Relaxed structures from a DFT study of a Si vacancy near the interface of SiO2 on the polar faces of 4H-SiC

They can include metastable forms and reference structures, such as a clean host or a free molecule. Learned potentials proposed many of the starting structures, and made any amorphous part.

A periodic cell (C91H8O63Si119, charge +1, net moment 1 μB), relaxed in HSE06:
281
Lattice="11.0972 0 0 -0.4268 11.089 0 -0.8096 0.6209 25.9901" pbc="T T T"
C 4.037 4.649 0.522
C 4.912 1.647 0.66
C 6.139 6.883 0.736
C 3.138 7.645 0.659
C 8.248 9.055 0.738
C 10.824 0.131 0.809
C 7.939 1.066 0.753
C 1.861 2.388 0.798
C 9.991 3.065 0.827
C 7.013 3.911 0.79
C 0.945 5.321 0.758
C 9.167 6.091 0.828
C 5.281 9.835 0.805
C 2.291 10.576 0.789
C 0.145 8.321 0.872
Si 3.606 2.91 1.246
Si 2.731 5.867 1.191
Si 5.716 5.147 1.307
Si 4.851 8.103 1.35
Si 7.009 10.351 1.282
Si 1.434 0.666 1.422
Si 6.569 2.198 1.355
Si 0.585 3.595 1.409
Si 8.716 4.342 1.402
Si 7.841 7.343 1.379
Si 1.867 8.841 1.382
Si 9.939 9.534 1.432
Si 4.008 11.061 1.374
Si 9.604 1.379 1.524
Si -0.252 6.607 1.478
C 2.736 5.853 3.142
C 6.567 2.176 3.239
C 3.599 2.906 3.176
C 5.716 5.13 3.209
C 4.857 8.09 3.234
C 6.992 10.34 3.217
C 1.435 0.66 3.311
C 0.599 3.622 3.286
C 8.718 4.386 3.273
C -0.244 6.603 3.335
C 7.878 7.35 3.275
C 1.869 8.825 3.276
C 9.941 9.574 3.343
C 4.003 11.05 3.252
C 9.567 1.417 3.373
Si 5.285 3.408 3.847
Si 2.327 4.135 3.83
Si 4.435 6.355 3.831
Si 6.574 8.587 3.837
Si 6.126 0.461 3.854
Si 3.155 1.185 3.87
Si 0.192 1.908 3.93
Si 8.261 2.673 3.884
Si 10.428 4.864 3.906
Si 7.428 5.623 3.864
Si 1.489 7.078 3.873
Si 3.583 9.322 3.878
Si 8.653 10.803 3.94
Si 9.585 7.858 3.967
Si 0.561 10.017 3.96
C 6.141 0.454 5.739
C 5.294 3.399 5.745
C 2.333 4.116 5.737
C 4.464 6.358 5.731
C 6.623 8.607 5.73
C 3.139 1.147 5.767
C 0.164 1.865 5.797
C 8.259 2.658 5.759
C 10.438 4.858 5.779
C 7.468 5.644 5.751
C 1.512 7.058 5.761
C 3.6 9.31 5.767
C 9.691 7.969 5.883
C 0.469 9.919 5.887
Si 1.429 0.613 6.428
Si 9.537 1.462 6.367
Si 6.554 2.165 6.382
Si 3.593 2.882 6.393
Si 0.632 3.628 6.385
Si 8.727 4.389 6.378
Si 5.74 5.134 6.364
Si 2.776 5.834 6.391
Si -0.187 6.584 6.395
Si 7.92 7.387 6.383
Si 4.89 8.08 6.374
Si 1.908 8.771 6.414
Si 6.972 10.329 6.354
Si 4.013 11.026 6.397
C 10.327 9.234 6.564
C 10.078 9.473 8.085
C 9.574 1.345 8.208
C 0.655 3.608 8.249
C 8.74 4.344 8.243
C 5.74 5.109 8.239
C 7.879 7.322 8.234
C 7.064 10.288 8.225
C 1.494 0.655 8.291
C 6.584 2.123 8.252
C 3.62 2.874 8.282
C 2.778 5.827 8.28
C -0.186 6.554 8.254
C 4.91 8.059 8.255
C 1.937 8.776 8.287
C 4.051 11.015 8.28
Si 10.053 3.09 8.827
Si 6.999 3.853 8.834
Si 9.184 6.101 8.823
Si 8.353 9.034 8.83
Si -0.644 11.211 8.839
Si 7.877 0.915 8.903
Si 4.889 1.645 8.942
Si 1.921 2.385 8.924
Si 4.049 4.595 8.919
Si 1.074 5.325 8.916
Si 6.183 6.824 8.886
Si 3.214 7.549 8.92
Si 0.233 8.269 8.891
Si 5.33 9.775 8.898
Si 2.351 10.504 8.917
C 10.065 3.065 10.681
C 6.997 3.834 10.676
C 9.181 6.102 10.66
C 8.332 9.039 10.735
C -0.657 11.238 10.739
C 7.89 0.91 10.798
C 1.922 2.391 10.818
C 4.055 4.593 10.816
C 1.07 5.321 10.813
C 6.185 6.819 10.772
C 3.216 7.551 10.815
C 0.213 8.277 10.774
C 5.338 9.773 10.797
C 2.349 10.506 10.793
C 4.894 1.637 10.859
Si 8.748 4.335 11.077
Si 1.484 0.652 11.383
Si 9.604 1.397 11.426
Si 6.62 2.151 11.443
Si 0.618 3.6 11.449
Si 5.788 5.081 11.383
Si -0.239 6.542 11.389
Si 7.906 7.29 11.361
Si 1.917 8.781 11.411
Si 10.035 9.521 11.374
Si 7.048 10.264 11.412
Si 3.614 2.886 11.498
Si 2.783 5.826 11.453
Si 4.923 8.047 11.455
Si 4.044 10.983 11.471
C 8.762 4.318 12.796
C 1.486 0.657 13.237
C 10.033 9.54 13.237
C 5.837 5.066 13.255
C 2.802 5.842 13.35
C -0.267 6.514 13.283
C 7.921 7.257 13.253
C 1.895 8.778 13.279
C 7.04 10.262 13.298
C 9.601 1.43 13.397
C 6.638 2.161 13.366
C 0.578 3.606 13.393
C 4.938 8.041 13.389
C 4.038 10.961 13.387
C 3.597 2.905 13.451
Si 10.212 4.774 13.831
Si 7.659 5.42 13.77
Si 9.613 7.798 13.827
Si 3.173 1.127 13.944
Si 8.375 2.862 13.855
Si 4.574 6.283 13.912
Si 1.438 7.054 13.886
Si 6.684 8.511 13.939
Si 0.633 10.027 13.866
Si 8.747 10.755 13.906
Si 6.188 0.412 13.953
Si 0.239 1.852 13.974
Si 5.366 3.399 13.951
Si 2.259 4.18 14.036
Si 3.571 9.197 14.026
C 8.738 4.389 15.112
H 1.274 7.128 15.332
O 4.812 6.148 15.536
O 9.555 7.93 15.453
O 0.677 10.195 15.507
O 8.752 10.496 15.533
O 6.083 0.432 15.567
O 2.958 1.003 15.569
O 0.435 1.636 15.63
O 5.53 3.617 15.576
O 1.992 4.471 15.646
O 7.011 8.547 15.565
O 3.337 8.919 15.639
Si 8.504 8.988 16.108
Si 1.534 0.523 16.203
H 8.718 4.43 16.197
Si 5.195 4.9 16.508
Si 6.222 0.74 17.137
H 10.399 1.757 17.097
Si 2.404 5.12 17.085
O 2.451 6.735 17.072
Si 3.079 8.232 17.105
O 7.453 1.763 17.321
O 3.883 4.551 17.38
O 6.274 5.267 17.642
O 4.887 1.455 17.729
O 8.762 8.932 17.673
O 4.531 8.181 17.794
O 1.227 11.477 17.802
O 6.062 10.396 17.851
O 10.016 1.533 17.953
O 2.074 9.083 18.046
O 1.515 4.579 18.32
Si 8.606 2.152 18.384
O 8.718 3.774 18.495
Si 5.579 9.061 18.635
O 8.954 6.472 18.701
Si 8.396 7.979 18.922
Si 1.48 10.307 18.925
O 6.786 8.065 19.026
Si 4.555 2.209 19.131
Si 5.88 5.028 19.238
O 2.996 2.604 19.279
O 5.487 3.475 19.4
Si 8.696 5.065 19.474
Si 1.888 3.707 19.65
H 4.827 5.924 19.706
O 0.075 10.018 19.654
O 8.169 1.47 19.785
O 4.878 9.548 19.992
O 7.222 5.221 20.121
O 2.521 10.646 20.14
O 0.535 3.002 20.19
O 9.054 8.591 20.248
O 4.967 1.153 20.272
O 9.783 4.839 20.64
Si 4.066 10.758 20.659
Si 10.089 9.689 20.806
O 2.428 4.663 20.875
Si 8.672 1.164 21.281
Si -0.513 3.59 21.289
O 9.239 10.972 21.305
O 9.549 2.451 21.747
O 1.048 6.703 21.774
O -0.247 9.019 22.074
O 7.349 0.939 22.217
Si 1.647 5.248 22.173
O 4.517 10.683 22.217
O 0.409 4.218 22.488
Si 0.188 7.643 22.768
Si 5.614 11.537 23.062
O 9.967 6.801 23.235
O 2.522 5.5 23.515
O 5.202 1.574 23.839
O 1.13 7.933 24.063
O 8.808 4.489 24.161
O 4.12 3.716 24.257
O 5.058 6.016 24.346
O 3.914 8.207 24.319
O 6.659 8.267 24.329
O 6.149 10.675 24.315
O 2.603 1.603 24.398
O 9.742 2.053 24.367
O 2.36 10.137 24.373
O 8.694 10.394 24.386
O -0.025 11.266 24.378
Si 9.578 5.903 24.507
Si 3.663 5.189 24.619
Si 4.065 2.215 24.758
Si 2.413 8.582 24.793
Si 5.298 7.536 24.855
Si 7.293 9.697 24.864
Si 1.476 11.343 24.933
Si 9.61 11.648 24.928
Si 8.777 3.142 25.086
O -0.12 5.684 25.34
O 7.428 2.161 25.372
O 8.554 6.806 25.392
H 0.962 2.998 25.694
H 6.234 4.525 25.686
H 4.451 10.467 25.702
H -0.708 8.915 25.766

A periodic cell (C91H8O63Si119), relaxed in HSE06:
281
Lattice="11.0972 0 0 -0.4268 11.089 0 -0.8096 0.6209 25.9901" pbc="T T T"
C 4.013 4.61 0.518
C 4.906 1.611 0.668
C 6.102 6.837 0.706
C 3.121 7.608 0.658
C 8.236 9.002 0.73
C 10.815 0.064 0.832
C 7.94 1.022 0.764
C 1.85 2.343 0.8
C 9.989 3.015 0.831
C 6.999 3.865 0.791
C 0.927 5.282 0.78
C 9.144 6.042 0.825
C 5.285 9.8 0.814
C 2.289 10.536 0.803
C 0.141 8.258 0.868
Si 2.711 5.834 1.201
Si 3.593 2.87 1.253
Si 5.694 5.102 1.297
Si 7.8 7.288 1.347
Si 4.835 8.067 1.346
Si 7.017 10.306 1.312
Si 1.426 0.623 1.436
Si 6.569 2.152 1.37
Si 0.578 3.55 1.421
Si 8.707 4.288 1.404
Si 1.851 8.801 1.393
Si 4.01 11.023 1.389
Si 9.605 1.328 1.547
Si -0.285 6.566 1.509
Si 9.934 9.447 1.451
C 2.707 5.831 3.146
C 3.589 2.873 3.178
C 5.679 5.08 3.193
C 7.784 7.274 3.202
C 4.827 8.061 3.225
C 7.033 10.296 3.234
C 1.433 0.625 3.316
C 6.573 2.129 3.252
C 0.596 3.586 3.291
C 8.71 4.323 3.27
C 1.851 8.798 3.288
C 4.017 11.019 3.264
C 9.584 1.347 3.384
C -0.299 6.561 3.382
C 9.943 9.441 3.351
Si 5.282 3.361 3.849
Si 2.319 4.11 3.837
Si 7.391 5.55 3.83
Si 4.416 6.327 3.828
Si 6.542 8.557 3.825
Si 6.162 0.408 3.879
Si 3.162 1.154 3.878
Si 8.28 2.603 3.906
Si 10.416 4.812 3.917
Si 1.451 7.06 3.885
Si 3.564 9.297 3.883
Si 0.195 1.877 3.953
Si 9.411 7.738 4.025
Si 0.535 9.99 3.969
Si 8.743 10.702 3.986
C 5.318 3.372 5.745
C 2.35 4.125 5.743
C 7.453 5.572 5.712
C 4.459 6.342 5.725
C 6.58 8.57 5.713
C 6.215 0.397 5.764
C 3.193 1.162 5.774
C 0.216 1.901 5.819
C 8.305 2.607 5.78
C 10.445 4.815 5.783
C 1.502 7.075 5.765
C 3.564 9.313 5.769
C 0.44 10.03 5.897
C 8.902 10.659 5.9
Si 7.942 7.338 6.176
Si 5.742 5.112 6.346
Si 1.483 0.676 6.432
Si 9.61 1.391 6.413
Si 6.596 2.129 6.381
Si 3.621 2.891 6.392
Si 0.656 3.626 6.395
Si 8.732 4.345 6.369
Si 2.775 5.844 6.389
Si -0.171 6.525 6.401
Si 4.874 8.073 6.361
Si 1.849 8.812 6.415
Si 7.081 10.251 6.409
Si 4.057 11.02 6.396
C 10.129 9.938 6.576
C 7.951 7.37 8.106
C 10.059 9.621 8.096
C 8.75 4.373 8.24
C 5.758 5.131 8.223
C 4.911 8.081 8.246
C 1.51 0.701 8.307
C 9.598 1.42 8.27
C 6.599 2.139 8.258
C 3.639 2.904 8.287
C 0.669 3.648 8.266
C 2.787 5.856 8.278
C -0.175 6.596 8.256
C 1.934 8.814 8.284
C 7.035 10.296 8.281
C 4.059 11.035 8.286
Si 10.063 3.131 8.85
Si 7.015 3.873 8.824
Si 9.193 6.138 8.784
Si 6.221 6.861 8.818
Si 0.209 8.345 8.839
Si 8.358 9.08 8.81
Si -0.206 0.218 8.899
Si 7.896 0.937 8.911
Si 4.904 1.667 8.939
Si 1.938 2.428 8.932
Si 4.066 4.629 8.91
Si 1.087 5.364 8.914
Si 3.216 7.579 8.908
Si 5.334 9.798 8.91
Si 2.357 10.544 8.915
C 9.182 6.142 10.633
C 10.077 3.118 10.704
C 7.006 3.866 10.67
C 6.208 6.858 10.73
C 0.205 8.333 10.74
C 8.342 9.071 10.727
C 7.902 0.945 10.814
C 1.934 2.436 10.83
C 4.067 4.632 10.813
C 1.08 5.364 10.815
C 3.218 7.587 10.807
C 5.335 9.804 10.809
C 2.353 10.547 10.797
C -0.643 11.3 10.787
C 4.903 1.669 10.863
Si 8.754 4.379 11.071
Si 7.917 7.328 11.342
Si 1.498 0.699 11.399
Si 9.61 1.45 11.443
Si 6.629 2.185 11.44
Si 5.803 5.121 11.361
Si 2.791 5.864 11.444
Si -0.238 6.59 11.358
Si 4.932 8.078 11.434
Si 1.915 8.821 11.39
Si 10.038 9.57 11.369
Si 7.053 10.297 11.404
Si 3.628 2.924 11.495
Si 0.627 3.645 11.454
Si 4.048 11.017 11.471
C 8.761 4.364 12.793
C 5.842 5.108 13.243
C 7.925 7.297 13.239
C 10.037 9.58 13.237
C 1.497 0.7 13.254
C 2.807 5.879 13.346
C -0.265 6.557 13.26
C 1.895 8.814 13.266
C 7.046 10.297 13.297
C 9.603 1.475 13.417
C 6.644 2.2 13.368
C 0.583 3.647 13.401
C 4.943 8.072 13.377
C 4.042 10.997 13.392
C 3.606 2.943 13.454
Si 10.215 4.82 13.821
Si 7.661 5.465 13.763
Si 9.617 7.837 13.812
Si 6.194 0.448 13.947
Si 8.379 2.909 13.855
Si 5.373 3.44 13.942
Si 4.578 6.319 13.903
Si 1.438 7.091 13.87
Si 6.687 8.545 13.926
Si 0.638 10.065 13.862
Si 8.75 10.793 13.908
Si 3.182 1.165 13.953
Si 0.244 1.893 13.983
Si 2.266 4.217 14.03
Si 3.575 9.228 14.01
C 8.741 4.441 15.109
H 1.268 7.16 15.316
O 9.558 7.956 15.442
O 4.813 6.182 15.531
O 0.685 10.226 15.507
O 8.754 10.521 15.537
O 6.089 0.459 15.564
O 2.965 1.039 15.582
O 0.44 1.669 15.643
O 5.537 3.656 15.571
O 2.003 4.499 15.644
O 7.011 8.571 15.556
O 3.336 8.943 15.626
Si 8.505 9.009 16.096
Si 1.539 0.553 16.204
H 8.723 4.484 16.194
Si 5.198 4.935 16.501
Si 6.223 0.76 17.131
H 10.397 1.765 17.096
Si 2.408 5.147 17.08
O 2.446 6.761 17.069
Si 3.076 8.258 17.09
O 7.451 1.783 17.326
O 3.89 4.587 17.382
O 6.275 5.294 17.643
O 4.887 1.472 17.726
O 8.76 8.94 17.664
O 4.527 8.203 17.781
O 6.063 10.415 17.845
O 1.219 11.497 17.806
O 10.014 1.546 17.954
O 2.075 9.105 18.039
O 1.517 4.601 18.314
Si 8.605 2.161 18.389
O 8.713 3.783 18.505
Si 5.576 9.08 18.624
O 8.948 6.481 18.701
Si 8.388 7.99 18.911
Si 1.476 10.323 18.923
O 6.779 8.078 19.015
Si 4.55 2.226 19.125
Si 5.873 5.047 19.234
O 2.99 2.619 19.266
O 5.479 3.494 19.395
Si 8.689 5.077 19.48
Si 1.882 3.722 19.64
H 4.821 5.943 19.706
O 0.075 10.021 19.662
O 8.17 1.471 19.787
O 4.873 9.567 19.979
O 7.213 5.237 20.122
O 2.517 10.662 20.138
O 0.524 3.018 20.173
O 9.041 8.603 20.238
O 4.959 1.172 20.268
O 9.772 4.847 20.647
Si 4.062 10.774 20.655
Si 10.084 9.687 20.81
O 2.424 4.667 20.87
Si 8.668 1.163 21.287
Si -0.519 3.593 21.285
O 9.239 10.973 21.307
O 9.547 2.452 21.745
O 1.03 6.693 21.77
O -0.272 8.995 22.073
O 7.345 0.939 22.217
Si 1.64 5.244 22.173
O 4.513 10.69 22.209
O 0.408 4.206 22.482
Si 0.164 7.62 22.774
Si 5.614 11.527 23.07
O 9.952 6.762 23.237
O 2.508 5.492 23.513
O 5.202 1.558 23.852
O 1.104 7.912 24.063
O 4.069 3.677 24.247
O 8.823 4.434 24.162
O 5.04 5.969 24.329
O 3.883 8.155 24.292
O 6.63 8.232 24.316
O 6.147 10.641 24.299
O 2.597 1.556 24.404
O 9.742 1.994 24.379
O 2.357 10.101 24.378
O 8.685 10.345 24.383
O -0.03 11.211 24.395
Si 9.568 5.861 24.515
Si 3.641 5.154 24.623
Si 4.051 2.182 24.772
Si 5.27 7.493 24.838
Si 2.396 8.545 24.797
Si 7.279 9.655 24.865
Si 1.471 11.3 24.952
Si 9.603 11.588 24.951
Si 8.782 3.09 25.098
O 7.43 2.114 25.38
O -0.134 5.672 25.355
O 8.526 6.752 25.386
H 0.951 2.957 25.697
H 6.224 4.47 25.687
H 4.464 10.444 25.711
H -0.7 8.826 25.764

A periodic cell (C91H8O63Si119, net moment 2 μB), relaxed in HSE06:
281
Lattice="11.0972 0 0 -0.4268 11.089 0 -0.8096 0.6209 25.9901" pbc="T T T"
C 4.061 4.63 0.509
C 3.17 7.62 0.627
C 7.965 1.044 0.74
C 4.937 1.631 0.657
C 0.971 5.296 0.721
C 6.152 6.859 0.703
C 8.274 9.028 0.708
C 10.852 0.109 0.776
C 1.89 2.382 0.761
C 10.015 3.05 0.798
C 7.033 3.887 0.788
C 9.184 6.064 0.807
C 0.183 8.288 0.808
C 5.304 9.814 0.786
C 2.32 10.558 0.765
Si 3.63 2.895 1.24
Si 2.753 5.848 1.174
Si 5.736 5.126 1.299
Si 7.849 7.316 1.345
Si 4.875 8.082 1.335
Si 1.898 8.814 1.342
Si 7.033 10.323 1.275
Si 1.462 0.664 1.38
Si 6.599 2.172 1.362
Si 0.609 3.577 1.391
Si 8.738 4.317 1.399
Si -0.222 6.579 1.432
Si 9.983 9.495 1.385
Si 4.035 11.04 1.369
Si 9.635 1.363 1.505
C 2.752 5.84 3.126
C 6.597 2.147 3.247
C 3.623 2.896 3.166
C 5.727 5.108 3.199
C 7.868 7.315 3.22
C 4.877 8.069 3.219
C 1.909 8.798 3.223
C 7.034 10.306 3.189
C 4.036 11.033 3.248
C 1.471 0.674 3.252
C 9.607 1.385 3.336
C 0.622 3.607 3.268
C 8.737 4.355 3.271
C -0.214 6.565 3.278
C 10.004 9.514 3.28
Si 5.311 3.384 3.847
Si 2.344 4.123 3.823
Si 4.448 6.338 3.824
Si 1.498 7.07 3.847
Si 6.591 8.567 3.832
Si 6.174 0.423 3.866
Si 3.185 1.178 3.859
Si 0.214 1.893 3.922
Si 8.303 2.629 3.897
Si 10.448 4.843 3.894
Si 7.437 5.593 3.856
Si 9.577 7.788 3.87
Si 3.605 9.303 3.866
Si 0.63 10.029 3.866
Si 8.73 10.742 3.895
C 5.315 3.378 5.746
C 2.347 4.125 5.735
C 7.429 5.587 5.747
C 4.452 6.339 5.729
C 1.498 7.069 5.745
C 9.527 7.609 5.699
C 6.582 8.56 5.734
C 0.818 10.093 5.705
C 8.604 10.863 5.738
C 6.163 0.414 5.758
C 3.192 1.185 5.762
C 0.206 1.902 5.797
C 8.3 2.635 5.777
C 10.449 4.842 5.772
C 3.615 9.298 5.761
Si 1.485 0.689 6.416
Si 9.598 1.406 6.406
Si 6.588 2.134 6.38
Si 3.619 2.897 6.389
Si 0.647 3.63 6.384
Si 8.729 4.367 6.374
Si 5.724 5.105 6.362
Si 2.765 5.841 6.383
Si -0.2 6.575 6.381
Si 7.841 7.325 6.373
Si 4.883 8.059 6.373
Si 1.914 8.781 6.401
Si 6.997 10.258 6.417
Si 4.029 11.024 6.392
C 5.723 5.113 8.245
C -0.211 6.583 8.249
C 7.854 7.335 8.242
C 1.479 0.679 8.299
C 9.576 1.402 8.268
C 6.58 2.128 8.262
C 3.614 2.889 8.287
C 0.646 3.632 8.261
C 8.73 4.365 8.251
C 2.759 5.843 8.281
C 4.883 8.065 8.268
C 1.908 8.797 8.284
C 7.002 10.281 8.297
C 4.028 11.023 8.289
C 10 9.548 8.491
Si 6.99 3.861 8.836
Si 9.16 6.123 8.826
Si 7.872 0.921 8.92
Si 4.881 1.654 8.942
Si 1.912 2.408 8.931
Si 10.04 3.117 8.855
Si 4.033 4.61 8.921
Si 1.054 5.348 8.915
Si 6.158 6.832 8.893
Si 3.188 7.566 8.921
Si 0.206 8.295 8.9
Si 8.272 9.046 8.911
Si 5.298 9.786 8.929
Si 2.326 10.526 8.919
Si -0.663 11.293 8.919
C 10.05 3.102 10.713
C 6.981 3.851 10.686
C 9.159 6.127 10.673
C 7.876 0.926 10.829
C 1.907 2.416 10.834
C 4.036 4.612 10.825
C 1.05 5.346 10.822
C 6.161 6.832 10.787
C 3.191 7.57 10.824
C 0.195 8.295 10.799
C 8.281 9.047 10.812
C 5.302 9.787 10.83
C 2.323 10.528 10.806
C -0.669 11.291 10.816
C 4.877 1.653 10.869
Si 8.729 4.361 11.094
Si 1.471 0.683 11.415
Si 5.768 5.095 11.39
Si -0.26 6.563 11.4
Si 7.876 7.301 11.393
Si 1.896 8.803 11.423
Si 10.009 9.548 11.391
Si 7.012 10.285 11.447
Si 9.583 1.435 11.462
Si 6.603 2.168 11.453
Si 3.599 2.905 11.504
Si 0.601 3.626 11.461
Si 2.762 5.846 11.456
Si 4.898 8.063 11.468
Si 4.017 11.002 11.484
C 8.735 4.342 12.817
C 1.474 0.682 13.269
C 5.815 5.084 13.269
C -0.288 6.533 13.299
C 7.897 7.27 13.286
C 1.875 8.799 13.295
C 10.013 9.561 13.262
C 7.015 10.284 13.332
C 9.578 1.458 13.435
C 6.617 2.181 13.383
C 0.56 3.629 13.411
C 2.781 5.862 13.359
C 4.916 8.058 13.407
C 4.016 10.983 13.405
C 3.579 2.925 13.464
Si 10.189 4.795 13.846
Si 7.635 5.439 13.794
Si 9.593 7.818 13.844
Si 8.352 2.885 13.876
Si 4.552 6.3 13.922
Si 1.418 7.074 13.895
Si 0.614 10.049 13.884
Si 8.726 10.777 13.93
Si 6.165 0.434 13.968
Si 3.158 1.151 13.966
Si 0.221 1.876 13.996
Si 5.345 3.418 13.961
Si 2.243 4.2 14.043
Si 6.661 8.529 13.962
Si 3.552 9.218 14.036
C 8.716 4.41 15.133
H 1.258 7.144 15.342
O 4.791 6.163 15.55
O 9.538 7.946 15.474
O 0.667 10.216 15.528
O 6.057 0.449 15.584
O 2.949 1.031 15.595
O 5.509 3.632 15.591
O 6.99 8.563 15.591
O 8.733 10.514 15.559
O 0.424 1.66 15.655
O 1.987 4.488 15.657
O 3.322 8.941 15.652
Si 8.486 9.004 16.124
Si 1.525 0.545 16.219
H 8.699 4.45 16.218
Si 5.18 4.916 16.518
Si 6.213 0.753 17.147
H 10.393 1.769 17.085
Si 2.394 5.139 17.093
O 2.437 6.753 17.087
Si 3.07 8.248 17.112
O 7.445 1.777 17.326
O 3.873 4.574 17.402
O 4.881 1.467 17.745
O 6.263 5.279 17.653
O 8.748 8.946 17.691
O 4.526 8.191 17.796
O 1.218 11.493 17.819
O 10.012 1.552 17.945
O 6.058 10.41 17.863
O 2.073 9.098 18.062
O 1.501 4.594 18.325
Si 8.602 2.16 18.385
O 8.707 3.782 18.51
Si 5.569 9.074 18.64
O 8.939 6.481 18.709
Si 8.382 7.989 18.934
Si 1.472 10.32 18.936
O 6.772 8.076 19.041
Si 4.543 2.221 19.142
Si 5.868 5.041 19.248
O 2.982 2.608 19.271
O 5.471 3.489 19.416
Si 8.686 5.075 19.485
Si 1.879 3.714 19.647
H 4.821 5.941 19.719
O 0.064 10.019 19.655
O 8.173 1.462 19.78
O 4.857 9.56 19.99
O 7.211 5.231 20.131
O 0.524 3.012 20.184
O 2.506 10.66 20.157
O 4.951 1.167 20.285
O 9.042 8.595 20.262
O 9.777 4.852 20.647
Si 4.053 10.769 20.669
Si 10.087 9.688 20.815
O 2.434 4.657 20.872
Si 8.674 1.164 21.279
Si -0.517 3.6 21.289
O 9.246 10.976 21.31
O 9.543 2.459 21.734
O 1.058 6.696 21.761
O -0.241 9.009 22.069
O 7.35 0.937 22.204
Si 1.657 5.244 22.173
O 4.518 10.684 22.219
O 0.414 4.217 22.483
Si 0.197 7.631 22.761
Si 5.626 11.529 23.064
O 9.976 6.786 23.216
O 2.537 5.492 23.508
O 5.228 1.568 23.843
O 1.147 7.918 24.044
O 8.835 4.455 24.12
O 4.121 3.697 24.239
O 9.757 2.028 24.337
O 5.076 5.992 24.319
O 3.935 8.184 24.274
O 6.676 8.246 24.3
O 2.38 10.114 24.343
O 6.169 10.651 24.294
O 0.001 11.25 24.349
O 2.632 1.58 24.379
O 8.714 10.374 24.353
Si 9.595 5.87 24.484
Si 3.681 5.171 24.613
Si 4.084 2.201 24.762
Si 5.315 7.513 24.828
Si 2.441 8.56 24.77
Si 7.316 9.674 24.844
Si 1.502 11.321 24.915
Si 9.633 11.626 24.904
Si 8.798 3.119 25.066
O -0.093 5.659 25.301
O 7.447 2.144 25.355
O 8.557 6.755 25.365
H 1.001 3.02 25.657
H 6.254 4.494 25.684
H -0.654 8.871 25.704
H 4.461 10.447 25.684
